Relaxed structures from a DFT study of an O vacancy in a stack of amorphous Al2O3 between TiN(001) electrodes with 5.2 more O per nm²

They can include metastable forms and reference structures, such as a clean host or a free molecule. Learned potentials proposed many of the starting structures, and made any amorphous part.

A periodic cell (Al68N65O113Ti65), relaxed in HSE06:
311
Lattice="10.79 0 0 0 10.79 0 0.1492 -0.0123 27.499" pbc="T T T"
Ti 6.29 5.968 0.013
Ti 8.808 4.114 0.061
Ti 2.295 5.049 0.117
N 4.303 5.486 0.097
Ti 10.623 6.836 0.132
Ti 8.086 8.519 0.1
N 0.97 0.553 0.168
N 5.137 1.32 0.182
N 9.29 2.185 0.158
N 2.662 2.979 0.187
N 6.803 3.819 0.179
N 0.146 4.617 0.155
N 8.464 6.369 0.157
N 5.911 7.951 0.21
N 10.108 8.838 0.209
N 3.476 9.625 0.224
N 7.612 10.457 0.166
N 1.813 7.167 0.258
N 8.86 4.242 2.149
N 9.693 0.109 2.198
Ti 0.953 0.516 2.249
N 3.066 0.928 2.22
Ti 5.158 1.373 2.221
N 7.205 1.748 2.211
N 0.572 2.587 2.198
Ti 2.697 2.946 2.249
N 4.715 3.403 2.228
Ti 6.747 3.82 2.228
Ti 0.15 4.615 2.235
N 2.236 5.061 2.208
N 6.367 5.908 2.16
Ti 8.396 6.335 2.212
N 10.532 6.741 2.206
N 3.882 7.56 2.23
Ti 5.867 7.961 2.241
N 8.03 8.409 2.186
N 1.405 9.25 2.216
Ti 3.435 9.675 2.249
N 5.543 10.054 2.223
Ti 9.265 2.129 2.252
Ti 4.35 5.452 2.276
Ti 1.884 7.208 2.287
Ti 10.16 8.887 2.283
Ti 7.645 10.483 2.255
Ti 9.664 0.136 4.329
N 0.988 0.519 4.328
N 5.13 1.336 4.323
Ti 7.18 1.717 4.34
N 9.285 2.171 4.319
N 2.647 2.999 4.319
N 6.79 3.824 4.334
Ti 8.914 4.229 4.319
N 0.152 4.657 4.303
Ti 2.183 5.077 4.323
N 4.299 5.492 4.345
Ti 6.393 5.918 4.311
N 8.458 6.321 4.301
Ti 10.521 6.682 4.303
N 1.806 7.152 4.335
N 5.968 7.984 4.312
Ti 8.015 8.438 4.309
N 10.106 8.819 4.332
Ti 1.391 9.21 4.328
N 3.473 9.636 4.33
Ti 5.57 10.056 4.345
N 7.623 10.485 4.324
Ti 3.097 0.911 4.36
Ti 0.599 2.635 4.357
Ti 4.689 3.401 4.389
Ti 3.901 7.584 4.374
Ti 0.957 0.459 6.413
Ti 5.162 1.37 6.415
Ti 9.265 2.146 6.404
Ti 2.66 2.959 6.4
Ti 0.143 4.685 6.363
Ti 4.335 5.456 6.436
Ti 8.44 6.356 6.381
N 10.52 6.74 6.426
Ti 1.807 7.198 6.405
Ti 5.95 7.961 6.377
Ti 10.15 8.831 6.411
Ti 3.414 9.675 6.398
Ti 7.673 10.462 6.391
N 9.699 0.1 6.46
N 3.058 0.923 6.492
N 7.212 1.748 6.475
N 0.569 2.586 6.475
N 4.714 3.405 6.51
Ti 6.778 3.848 6.451
N 8.873 4.249 6.458
N 2.223 5.071 6.478
N 6.389 5.92 6.474
N 3.892 7.57 6.474
N 8.036 8.412 6.463
N 1.399 9.228 6.468
N 5.551 10.056 6.451
N 9.29 2.166 8.446
N 8.434 6.354 8.435
N 1.793 7.159 8.437
N 10.112 8.835 8.448
N 1.007 0.501 8.467
N 5.114 1.343 8.486
N 2.642 2.978 8.5
N 6.79 3.824 8.514
N 0.146 4.668 8.51
N 4.324 5.503 8.497
N 5.999 7.98 8.465
N 3.465 9.636 8.472
N 7.644 10.489 8.481
Ti 0.619 2.596 8.603
Ti 4.61 3.354 8.597
Ti 8.942 4.212 8.571
Ti 6.485 6.023 8.61
Ti 3.905 7.622 8.556
Ti 3.058 0.876 8.677
Ti 7.204 1.675 8.715
Ti 2.147 5.099 8.652
Ti 10.493 6.745 8.733
Ti 8.022 8.492 8.711
Ti 5.555 10.032 8.661
Ti 9.733 0.121 8.76
Ti 1.384 9.198 8.771
O 8.639 4.134 10.438
O 3.927 7.363 10.442
O 9.825 0.064 10.489
O 7.143 1.931 10.498
O 4.784 3.683 10.526
O 2.527 5.181 10.482
O 6.316 5.695 10.473
O 10.335 6.816 10.452
O 1.538 9.088 10.503
O 5.559 9.97 10.473
O 3.086 0.933 10.642
O 0.559 2.583 10.58
Al 6.764 3.821 10.644
Al 4.395 5.581 10.639
O 8.029 8.608 10.673
Al 9.958 3.433 11.373
Al 2.693 8.183 11.437
Al 4.511 0.184 11.642
Al 1.855 1.845 11.633
Al 9.225 7.547 11.576
Al 6.955 9.54 11.838
Al 1.783 5.08 12.105
Al 10.15 10.489 12.136
O 10.836 4.669 12.284
O 3.668 9.423 12.299
Al 7.261 1.75 12.437
O 9.103 2.261 12.368
O 2.549 3.378 12.356
O 6.404 3.351 12.392
O 4.808 5.532 12.444
O 6.212 0.248 12.454
Al 4.55 3.44 12.547
O 8.2 6.549 12.483
O 2.02 6.895 12.456
O 10.301 8.702 12.52
O 0.828 0.682 12.701
Al 6.505 6.411 12.697
O 4.296 1.576 12.829
O 6.094 8.244 12.866
O 8.487 10.319 12.901
Al 4.562 8.699 13.645
Al 9.305 2.498 14.126
Al 10.692 4.764 14.103
O 1.777 5.112 14.101
Al 10.555 8.36 14.211
O 7.618 1.783 14.284
O 4.127 3.926 14.306
Al 2.072 6.914 14.292
O 0.409 2.974 14.353
O 8.993 4.236 14.353
O 6.438 5.77 14.434
O 3.894 7.211 14.39
Al 4.116 1.047 14.514
Al 0.861 1.156 14.519
O 10.52 6.612 14.481
O 1.508 8.625 14.49
O 2.537 1.739 14.616
Al 2.379 3.472 14.593
Al 4.714 5.562 14.652
Al 8.542 10.599 14.672
O 9.896 0.945 14.79
O 4.041 10.02 14.795
Al 7.714 4.935 15.338
O 9.569 9.215 15.402
Al 2.522 9.537 15.611
O 7.206 10.657 15.81
O 1.415 0.055 15.878
O 5.051 1.625 15.855
Al 6.808 1.789 15.867
O 1.731 6.698 16.113
Al 10.26 6.319 16.225
O 7.137 3.561 16.28
O 8.491 6.198 16.33
O 10.623 4.681 16.441
O 2.176 3.722 16.531
O 4.342 5.559 16.464
Al 2.638 5.377 16.806
O 2.948 8.78 17.185
Al 9.751 9.229 17.281
Al 0.611 3.526 17.423
O 10.529 7.556 17.413
Al 7.283 10.236 17.518
Al 1.412 0.553 17.614
O 0.148 1.843 17.551
O 6.746 1.579 17.712
Al 4.871 1.742 17.689
O 8.945 0.027 17.84
O 3.207 1.038 17.789
Al 1.53 7.67 17.751
O 8.068 8.518 17.766
Al 8.024 6.741 17.942
O 0.607 9.715 17.964
Al 5.03 5.452 18.123
O 4.997 3.5 18.183
Al 6.987 3.5 18.16
O 6.795 5.495 18.172
Al 4.311 8.926 18.314
O 5.753 9.963 18.337
O 2.332 6.052 18.389
O 8.796 3.267 18.461
Al 9.428 1.571 18.554
O 4.882 7.296 18.59
O 0.408 3.892 19.245
O 9.238 6.202 19.322
O 1.45 0.608 19.493
Al 3.18 0.96 19.599
Al 9.474 4.4 19.648
O 1.241 7.823 19.603
O 4.963 1.301 19.7
Al 0.885 9.729 19.811
O 3.669 9.82 19.755
O 4.382 5.3 19.895
O 6.673 3.594 19.966
Al 2.751 6.25 20.104
Al 10.324 7.441 20.11
O 3.045 2.713 20.21
Al 4.867 3.244 20.171
O 9.946 9.216 20.173
Al 5.627 10.333 20.213
O 9.385 1.224 20.288
Al 5.239 6.942 20.349
Al 1.531 3.458 20.598
O 6.149 8.508 20.597
O 1.808 5.146 21.124
O 3.635 7.48 21.09
O 7.109 0.144 21.195
Al 8.871 10.351 21.197
O 8.987 3.929 21.298
O 6.597 6.173 21.335
O 1.62 9.779 21.451
Al 6.927 4.329 21.553
Al 3.34 9.213 21.615
O 10.569 6.801 21.747
Al 9.721 2.174 21.794
O 0.638 2.711 21.923
Al 7.048 7.818 21.926
O 4.786 10.259 21.866
O 5.329 3.442 21.956
O 8.552 8.671 22.166
O 9.915 0.303 22.492
Al 0.937 5.708 22.538
Al 6.017 0.416 22.687
Al 0.724 10.38 22.889
Al 9.802 7.773 23.059
O 7.3 4.59 23.304
O 4.744 1.401 23.506
O 9.038 2.486 23.455
O 2.035 6.628 23.532
O 3.07 9.431 23.489
O 1.703 0.949 23.552
Al 4.553 3.331 23.601
O 2.788 3.686 23.592
O 6.418 7.729 23.579
O 0.353 8.776 23.599
Al 1.305 2.742 23.709
Al 9.014 4.351 23.739
O 0.133 4.572 23.667
O 4.743 5.273 23.842
O 8.969 6.419 23.819
O 7.307 10.625 23.811
Al 3.345 0.363 24.035
Al 6.331 5.931 24.018
Al 8.562 1.048 24.447
Al 2.074 8.228 24.377
Al 3.184 5.643 24.505
Al 6.947 9.057 24.692
O 3.55 7.285 25.438
O 9.718 0.246 25.511
O 0.702 2.874 25.494
O 4.866 3.323 25.474
O 7.47 1.777 25.634
O 9.191 4.509 25.595
Al 0.315 4.754 25.573
Al 8.73 6.468 25.617
O 3.268 0.766 25.711
O 6.901 6.005 25.673
O 8.229 8.298 25.66
O 5.655 9.699 25.66
O 2.101 5.078 25.77
O 10.613 6.548 25.807
O 1.607 9.144 25.776
Ti 4.88 3.373 27.171
Ti 3.916 7.514 27.213
Ti 9.848 0.128 27.259
Ti 7.329 1.691 27.345
Ti 0.747 2.524 27.339
Ti 3.236 0.915 27.408
Ti 5.627 9.966 27.398
Ti 1.543 9.271 27.473

A periodic cell (Al68N65O113Ti65), relaxed in HSE06:
311
Lattice="10.79 0 0 0 10.79 0 0.1492 -0.0123 27.499" pbc="T T T"
Ti 6.285 5.967 0.02
Ti 8.803 4.131 0.073
N 0.145 4.626 0.147
Ti 2.285 5.059 0.115
N 4.293 5.496 0.092
Ti 10.608 6.847 0.131
Ti 8.07 8.523 0.093
N 0.953 0.564 0.169
N 5.125 1.333 0.182
N 9.278 2.194 0.157
N 2.653 2.993 0.184
N 6.785 3.834 0.178
N 8.458 6.38 0.152
N 5.904 7.964 0.213
N 10.092 8.849 0.213
N 3.462 9.636 0.224
N 7.601 10.468 0.171
N 1.798 7.18 0.258
N 8.851 4.254 2.15
N 9.681 0.12 2.193
N 3.052 0.936 2.223
Ti 5.145 1.382 2.227
N 7.193 1.759 2.213
N 0.56 2.596 2.196
Ti 2.693 2.972 2.249
N 4.706 3.414 2.224
Ti 6.718 3.836 2.233
Ti 0.158 4.609 2.236
N 2.224 5.071 2.201
N 6.359 5.92 2.159
Ti 8.4 6.363 2.219
N 10.521 6.75 2.207
N 3.869 7.571 2.221
Ti 5.868 7.969 2.242
N 8.017 8.419 2.188
N 1.391 9.259 2.225
N 5.53 10.063 2.226
Ti 0.932 0.543 2.252
Ti 9.253 2.121 2.256
Ti 4.323 5.464 2.27
Ti 1.864 7.197 2.287
Ti 10.136 8.912 2.286
Ti 3.427 9.678 2.255
Ti 7.638 10.487 2.259
Ti 9.674 0.139 4.329
N 0.976 0.523 4.333
N 5.118 1.347 4.318
N 9.275 2.182 4.321
N 2.63 3.008 4.322
N 6.78 3.834 4.331
Ti 8.9 4.254 4.317
N 0.143 4.672 4.311
Ti 2.169 5.103 4.313
N 4.288 5.501 4.346
Ti 6.388 5.909 4.302
N 8.44 6.331 4.309
Ti 10.498 6.695 4.303
N 1.794 7.164 4.344
N 5.956 7.993 4.319
Ti 7.998 8.422 4.321
N 10.094 8.825 4.343
Ti 1.397 9.212 4.336
N 3.458 9.643 4.33
Ti 5.527 10.08 4.349
N 7.61 10.492 4.33
Ti 3.079 0.898 4.363
Ti 7.173 1.754 4.35
Ti 0.576 2.644 4.36
Ti 4.684 3.394 4.382
Ti 3.891 7.613 4.371
Ti 0.92 0.479 6.422
Ti 5.15 1.37 6.402
Ti 9.271 2.13 6.404
Ti 2.65 2.997 6.403
Ti 6.755 3.886 6.44
Ti 0.14 4.692 6.376
Ti 4.297 5.474 6.447
Ti 8.449 6.385 6.39
N 10.506 6.749 6.437
Ti 1.775 7.173 6.425
Ti 5.94 7.962 6.386
Ti 10.123 8.852 6.434
Ti 3.411 9.659 6.397
Ti 7.683 10.451 6.397
N 9.688 0.103 6.47
N 3.044 0.927 6.485
N 7.204 1.758 6.471
N 0.557 2.595 6.479
N 4.702 3.415 6.502
N 8.864 4.262 6.464
N 2.201 5.081 6.475
N 6.376 5.932 6.465
N 3.873 7.577 6.484
N 8.025 8.416 6.485
N 1.384 9.233 6.472
N 5.54 10.059 6.455
N 1.766 7.148 8.448
N 0.984 0.509 8.488
N 5.111 1.345 8.464
N 9.289 2.168 8.453
N 2.632 2.988 8.489
N 6.792 3.862 8.48
N 0.128 4.694 8.529
N 4.292 5.506 8.484
N 8.424 6.363 8.457
N 5.975 7.983 8.469
N 10.085 8.845 8.498
N 3.462 9.636 8.468
N 7.637 10.495 8.5
Ti 3.061 0.868 8.632
Ti 7.214 1.693 8.593
Ti 0.586 2.601 8.599
Ti 4.604 3.343 8.599
Ti 8.923 4.242 8.588
Ti 6.459 6 8.633
Ti 3.909 7.63 8.596
Ti 2.122 5.126 8.691
Ti 7.995 8.482 8.716
Ti 5.529 10.049 8.67
Ti 1.384 9.196 8.762
Ti 9.736 0.13 8.891
Ti 10.433 6.76 8.86
O 7.15 2.029 10.388
O 6.254 5.668 10.442
O 4.813 3.644 10.486
O 8.652 4.158 10.498
O 2.481 5.163 10.483
O 3.898 7.328 10.48
O 1.571 9.029 10.466
O 5.524 9.934 10.491
O 9.815 0.133 10.618
O 3.154 0.949 10.584
O 0.54 2.608 10.56
Al 6.745 3.881 10.645
O 10.181 6.876 10.587
Al 4.381 5.554 10.697
O 7.964 8.586 10.716
Al 9.969 3.429 11.432
Al 1.932 1.895 11.522
Al 2.638 8.117 11.486
Al 4.469 0.174 11.637
Al 9.328 7.949 11.687
Al 6.924 9.608 11.826
Al 7.261 1.768 12.13
Al 1.914 4.979 12.201
O 6.234 0.38 12.331
O 2.66 3.317 12.277
O 3.617 9.408 12.297
O 9.029 2.196 12.405
O 6.403 3.299 12.417
O 0.15 4.513 12.433
Al 10.187 10.74 12.368
O 4.427 5.284 12.484
O 1.978 6.811 12.509
O 10.582 8.975 12.476
O 1.068 0.818 12.62
Al 4.522 3.372 12.568
O 4.265 1.487 12.907
O 8.381 10.189 12.869
O 6.088 8.528 13.091
O 8.724 7.546 13.347
Al 4.438 8.735 13.682
Al 10.455 8.238 14.082
O 10.071 0.549 14.19
Al 9.329 2.322 14.175
O 1.929 4.931 14.239
Al 7.239 7.817 14.23
O 8.953 4.136 14.313
Al 10.77 4.568 14.271
Al 4.812 5.631 14.277
Al 1.993 6.826 14.346
Al 0.999 1.159 14.424
O 4.416 3.855 14.435
O 3.865 7.197 14.359
O 10.763 6.486 14.463
O 1.468 8.543 14.541
Al 4.144 1.012 14.595
O 0.23 2.777 14.563
O 6.543 6.169 14.586
Al 8.566 10.408 14.657
O 2.629 1.843 14.782
O 7.918 1.403 14.872
O 3.948 10.018 14.854
Al 2.764 3.533 14.989
Al 7.803 5.054 15.266
O 9.701 9.118 15.441
O 7.185 9.304 15.413
Al 2.407 9.516 15.628
O 1.391 0.105 15.861
O 5.222 1.477 15.926
Al 6.825 2.152 15.969
O 7.041 3.836 16.238
Al 10.498 6.335 16.223
O 1.691 6.636 16.222
O 10.657 4.632 16.344
O 8.663 6.241 16.277
O 4.31 5.565 16.48
O 2.202 3.716 16.739
Al 2.667 5.391 16.948
O 2.876 8.784 17.207
Al 7.229 9.647 17.198
Al 9.793 9.187 17.257
Al 0.509 3.463 17.434
O 8.696 10.703 17.426
O 10.741 1.799 17.5
O 10.579 7.528 17.503
Al 1.339 0.617 17.598
O 7.001 1.804 17.727
O 3.234 1.058 17.757
Al 4.976 1.66 17.768
Al 1.56 7.656 17.848
O 8.165 8.337 17.89
Al 8.219 6.601 17.962
O 0.516 9.82 17.971
Al 5.078 5.509 18.059
O 5.751 9.983 18.081
O 5.06 3.483 18.177
Al 7.013 3.652 18.207
O 6.845 5.543 18.194
Al 4.298 8.954 18.246
Al 9.014 1.527 18.338
O 8.824 3.407 18.396
O 2.336 6.094 18.504
O 4.912 7.338 18.546
O 0.461 3.863 19.239
O 9.34 6.143 19.359
O 1.474 0.662 19.464
Al 3.209 0.964 19.554
O 5.035 1.268 19.625
O 1.249 7.939 19.627
Al 9.553 4.36 19.682
O 3.754 9.842 19.713
Al 0.843 9.8 19.794
O 4.45 5.313 19.859
O 6.699 3.63 19.987
O 9.239 1.195 20.108
Al 10.365 7.463 20.111
O 9.918 9.224 20.137
O 3.111 2.701 20.21
Al 4.895 3.301 20.156
Al 2.846 6.193 20.182
Al 5.645 10.323 20.203
Al 5.299 6.983 20.291
O 6.209 8.541 20.533
Al 1.57 3.416 20.601
O 3.693 7.491 21.079
Al 8.835 10.35 21.119
O 7.088 0.152 21.2
O 1.85 5.113 21.153
O 8.997 3.894 21.297
O 6.616 6.206 21.314
O 1.649 9.834 21.411
Al 6.93 4.358 21.568
Al 3.345 9.223 21.609
Al 9.685 2.127 21.705
O 10.611 6.81 21.746
O 4.798 10.244 21.847
O 0.608 2.677 21.872
Al 7.058 7.844 21.917
O 5.325 3.478 21.95
O 8.561 8.685 22.148
O 9.939 0.321 22.326
Al 0.964 5.703 22.554
Al 6.004 0.413 22.692
Al 0.714 10.41 22.83
Al 9.809 7.784 23.041
O 7.307 4.614 23.302
O 9.025 2.455 23.42
O 4.725 1.401 23.483
O 2.76 3.616 23.517
O 2.038 6.665 23.54
O 3.064 9.454 23.474
O 1.664 0.947 23.553
Al 4.51 3.341 23.587
O 6.415 7.747 23.564
O 0.347 8.818 23.56
Al 1.264 2.736 23.684
Al 9.019 4.324 23.731
O 0.135 4.556 23.65
O 4.718 5.301 23.844
O 8.981 6.437 23.806
O 7.301 10.64 23.813
Al 3.315 0.39 24.035
Al 6.321 5.946 24.022
Al 2.04 8.283 24.366
Al 8.505 1.089 24.482
Al 3.215 5.773 24.569
Al 6.943 9.068 24.695
O 9.684 0.268 25.501
O 0.69 2.881 25.489
O 4.844 3.333 25.456
O 3.555 7.354 25.46
O 7.425 1.821 25.647
O 9.192 4.514 25.58
Al 0.319 4.759 25.568
Al 8.731 6.47 25.603
O 3.255 0.779 25.711
O 2.113 5.087 25.748
O 6.897 6.018 25.668
O 8.224 8.306 25.657
O 5.656 9.717 25.661
O 10.614 6.553 25.801
O 1.571 9.17 25.775
Ti 4.868 3.378 27.155
Ti 9.832 0.146 27.253
Ti 0.735 2.534 27.332
Ti 3.915 7.551 27.257
Ti 3.223 0.921 27.412
Ti 7.313 1.716 27.366
Ti 5.621 9.987 27.4
Ti 1.53 9.281 27.477

A periodic cell (Al68N65O113Ti65), relaxed in HSE06:
311
Lattice="10.79 0 0 0 10.79 0 0.1492 -0.0123 27.499" pbc="T T T"
Ti 8.832 4.139 0.062
N 0.174 4.611 0.144
Ti 2.299 5.028 0.098
N 4.322 5.462 0.131
Ti 10.617 6.845 0.128
Ti 8.059 8.493 0.088
N 0.97 0.542 0.153
N 5.149 1.321 0.178
N 9.303 2.186 0.156
N 2.668 2.984 0.173
N 6.815 3.828 0.168
N 8.469 6.363 0.15
N 5.936 7.948 0.218
N 10.116 8.833 0.211
N 3.484 9.622 0.225
N 7.628 10.459 0.176
N 1.824 7.155 0.269
N 8.874 4.244 2.149
N 9.702 0.106 2.187
Ti 0.94 0.534 2.249
N 3.072 0.923 2.222
Ti 5.173 1.373 2.232
N 7.213 1.748 2.211
N 0.582 2.582 2.196
N 4.73 3.395 2.222
Ti 6.74 3.829 2.24
Ti 0.181 4.587 2.244
N 2.246 5.055 2.201
N 6.383 5.904 2.165
Ti 8.42 6.356 2.232
N 10.54 6.736 2.21
N 3.892 7.555 2.231
N 8.037 8.403 2.191
N 1.414 9.243 2.222
N 5.55 10.048 2.23
Ti 9.275 2.102 2.251
Ti 2.714 2.965 2.257
Ti 4.347 5.442 2.268
Ti 1.89 7.165 2.284
Ti 5.893 7.944 2.251
Ti 10.157 8.905 2.283
Ti 3.445 9.666 2.263
Ti 7.669 10.469 2.262
Ti 9.7 0.122 4.331
N 0.996 0.509 4.333
N 5.139 1.334 4.324
Ti 7.197 1.745 4.346
N 9.295 2.169 4.326
Ti 0.589 2.629 4.349
N 2.648 2.994 4.331
N 6.803 3.819 4.333
Ti 8.923 4.246 4.315
N 0.164 4.659 4.324
Ti 2.182 5.091 4.321
N 4.309 5.485 4.348
Ti 6.418 5.891 4.321
N 8.46 6.316 4.321
Ti 10.511 6.682 4.304
N 5.976 7.976 4.332
Ti 8.02 8.399 4.312
N 10.113 8.809 4.347
Ti 1.425 9.194 4.337
N 3.478 9.628 4.336
Ti 5.537 10.067 4.347
N 7.629 10.477 4.34
Ti 3.095 0.88 4.357
Ti 4.709 3.377 4.373
N 1.814 7.149 4.351
Ti 3.914 7.602 4.372
Ti 0.941 0.481 6.424
Ti 5.17 1.361 6.405
Ti 9.284 2.12 6.413
Ti 2.668 2.997 6.409
Ti 6.772 3.862 6.437
Ti 0.163 4.673 6.395
Ti 8.465 6.375 6.406
N 10.524 6.733 6.439
Ti 1.794 7.15 6.441
Ti 5.964 7.943 6.4
Ti 10.138 8.835 6.449
Ti 3.429 9.641 6.401
Ti 7.699 10.431 6.409
N 9.707 0.09 6.469
N 3.063 0.918 6.479
N 7.223 1.741 6.471
N 0.576 2.588 6.48
N 4.722 3.403 6.503
N 8.883 4.248 6.469
N 2.219 5.068 6.479
Ti 4.313 5.462 6.454
N 6.396 5.912 6.477
N 3.892 7.563 6.494
N 8.041 8.398 6.48
N 1.401 9.22 6.471
N 5.557 10.045 6.455
N 1.023 0.508 8.464
N 5.128 1.336 8.464
N 9.309 2.168 8.453
N 2.651 2.982 8.486
N 6.811 3.821 8.473
N 0.14 4.686 8.544
N 4.312 5.494 8.486
N 8.439 6.347 8.475
N 1.786 7.135 8.454
N 5.989 7.968 8.481
N 10.097 8.821 8.497
N 3.474 9.624 8.473
N 7.644 10.473 8.502
Ti 7.226 1.685 8.65
Ti 4.645 3.334 8.641
Ti 8.925 4.216 8.629
Ti 3.938 7.608 8.637
Ti 3.054 0.872 8.665
Ti 0.607 2.599 8.676
Ti 2.155 5.119 8.737
Ti 6.473 5.947 8.675
Ti 5.531 10.05 8.682
Ti 7.987 8.466 8.796
Ti 1.418 9.179 8.782
Ti 9.777 0.12 8.865
Ti 10.427 6.763 8.906
O 7.168 1.931 10.433
O 9.988 0.183 10.533
O 4.838 3.625 10.476
O 8.648 4.117 10.512
O 2.494 5.186 10.499
O 6.29 5.599 10.464
O 3.926 7.311 10.501
O 1.577 8.981 10.473
O 5.499 9.969 10.481
O 3.095 0.935 10.577
O 0.575 2.635 10.575
O 10.155 6.929 10.616
O 7.902 8.553 10.713
Al 6.759 3.777 10.787
Al 4.415 5.536 10.781
Al 9.984 3.435 11.484
Al 2.641 8.092 11.53
Al 1.978 1.914 11.643
Al 4.36 0.165 11.697
Al 9.297 8.023 11.723
Al 6.817 9.655 11.829
Al 7.303 1.48 12.21
O 2.669 3.406 12.25
Al 1.864 5.007 12.261
O 3.587 9.391 12.301
O 8.237 10.658 12.339
Al 10.061 0.109 12.378
O 9.072 2.234 12.437
O 5.961 0.321 12.483
O 6.378 3.107 12.465
O 0.119 4.551 12.453
O 4.527 5.263 12.534
O 1.97 6.804 12.521
O 10.45 9.13 12.5
O 0.979 0.911 12.683
Al 4.502 3.362 12.688
O 4.004 1.505 12.9
O 6.06 8.561 13.125
O 8.675 7.729 13.375
Al 4.403 8.776 13.734
Al 10.435 8.341 14.12
Al 9.242 2.419 14.21
O 1.88 4.956 14.247
O 9.963 0.527 14.26
O 8.906 4.228 14.328
Al 10.734 4.634 14.338
Al 7.216 7.93 14.301
Al 4.806 5.665 14.387
O 10.705 6.551 14.442
Al 1.948 6.856 14.414
O 3.837 7.218 14.354
O 1.464 8.619 14.417
Al 0.914 1.219 14.494
O 4.38 3.878 14.497
Al 4.009 1.046 14.627
O 0.129 2.816 14.603
O 6.56 6.234 14.614
O 2.529 1.958 14.834
O 3.85 10.055 14.867
O 7.899 1.528 14.985
Al 2.728 3.647 15.11
Al 7.819 5.15 15.327
O 7.315 9.447 15.39
Al 8.75 10.626 15.409
O 9.825 9.063 15.637
Al 2.303 9.514 15.648
O 1.345 0.148 15.893
O 5.129 1.505 15.908
Al 6.697 2.254 15.984
O 6.941 3.958 16.249
O 1.575 6.795 16.198
O 10.702 4.707 16.338
O 8.717 6.327 16.323
Al 10.569 6.45 16.268
O 4.467 5.656 16.418
O 2.354 3.74 16.863
Al 6.759 9.053 17.052
O 8.944 0.14 17.21
Al 5.538 6.796 17.212
O 2.823 8.799 17.208
Al 9.817 9.242 17.438
Al 0.651 3.641 17.475
Al 1.357 0.677 17.647
O 10.875 1.967 17.553
O 6.823 1.93 17.729
Al 3.603 4.727 17.672
O 3.233 0.971 17.819
Al 5.003 1.534 17.825
Al 1.749 7.394 17.817
O 10.578 7.467 17.814
Al 8.293 6.715 18.005
O 8.208 8.497 17.981
O 0.562 9.883 18.037
O 6.775 5.81 18.128
O 5.676 10.082 18.113
O 4.79 3.445 18.186
Al 6.847 3.823 18.152
Al 9.145 1.642 18.276
Al 4.16 9.119 18.28
O 8.718 3.456 18.358
O 2.437 5.846 18.485
O 4.627 7.448 18.638
O 0.391 3.946 19.288
O 9.238 6.127 19.444
O 1.465 0.712 19.56
Al 3.194 1.024 19.629
O 1.457 7.803 19.629
O 5.003 1.263 19.708
Al 9.456 4.361 19.663
Al 0.957 9.784 19.79
O 3.672 9.89 19.803
O 6.591 3.805 19.912
Al 10.465 7.412 19.908
O 9.254 1.205 20.04
O 4.328 5.286 20.064
O 10.024 9.189 20.112
O 3.059 2.764 20.244
Al 4.802 3.477 20.188
Al 2.779 6.277 20.195
Al 5.653 10.321 20.185
Al 5.238 6.871 20.263
O 6.172 8.501 20.442
Al 1.521 3.489 20.622
Al 8.851 10.337 21.014
O 7.109 0.15 21.169
O 1.808 5.156 21.201
O 3.704 7.49 21.181
O 8.903 3.845 21.28
O 6.58 6.204 21.37
O 1.656 9.784 21.439
Al 6.936 4.364 21.549
Al 3.38 9.204 21.616
Al 9.653 2.121 21.661
O 10.632 6.865 21.667
O 0.565 2.697 21.876
Al 6.99 7.875 21.854
O 4.861 10.173 21.89
O 5.384 3.434 21.973
O 8.503 8.719 22.059
O 9.898 0.338 22.271
Al 0.927 5.772 22.557
Al 6.024 0.427 22.657
Al 0.675 10.467 22.746
Al 9.759 7.815 22.891
O 7.332 4.627 23.306
O 9.046 2.449 23.428
O 1.642 0.948 23.538
O 4.726 1.385 23.479
O 2.772 3.572 23.519
O 0.243 8.891 23.516
O 3.04 9.46 23.494
Al 1.258 2.741 23.638
Al 4.52 3.331 23.569
O 0.136 4.578 23.649
O 2 6.713 23.611
O 6.429 7.768 23.552
Al 9.024 4.297 23.719
O 4.721 5.287 23.837
O 9.023 6.487 23.775
O 7.311 10.656 23.811
Al 3.307 0.395 24.01
Al 6.322 5.963 23.962
Al 1.838 8.379 24.223
Al 8.519 1.08 24.461
Al 3.248 5.828 24.575
Al 6.953 9.079 24.667
O 9.695 0.26 25.505
O 0.701 2.885 25.482
O 4.867 3.319 25.462
Al 0.34 4.768 25.541
O 9.207 4.526 25.575
O 6.913 6.02 25.641
Al 8.756 6.491 25.55
O 3.786 7.257 25.561
O 3.247 0.761 25.703
O 7.456 1.813 25.656
O 2.141 5.096 25.744
O 8.221 8.311 25.668
O 5.692 9.726 25.679
O 10.627 6.553 25.811
O 1.591 9.063 25.777
Ti 4.888 3.364 27.15
Ti 9.856 0.119 27.244
Ti 0.757 2.527 27.301
Ti 3.985 7.528 27.282
Ti 3.236 0.904 27.398
Ti 7.334 1.71 27.364
Ti 5.645 9.991 27.401
Ti 6.491 5.923 27.472
Ti 1.569 9.259 27.471
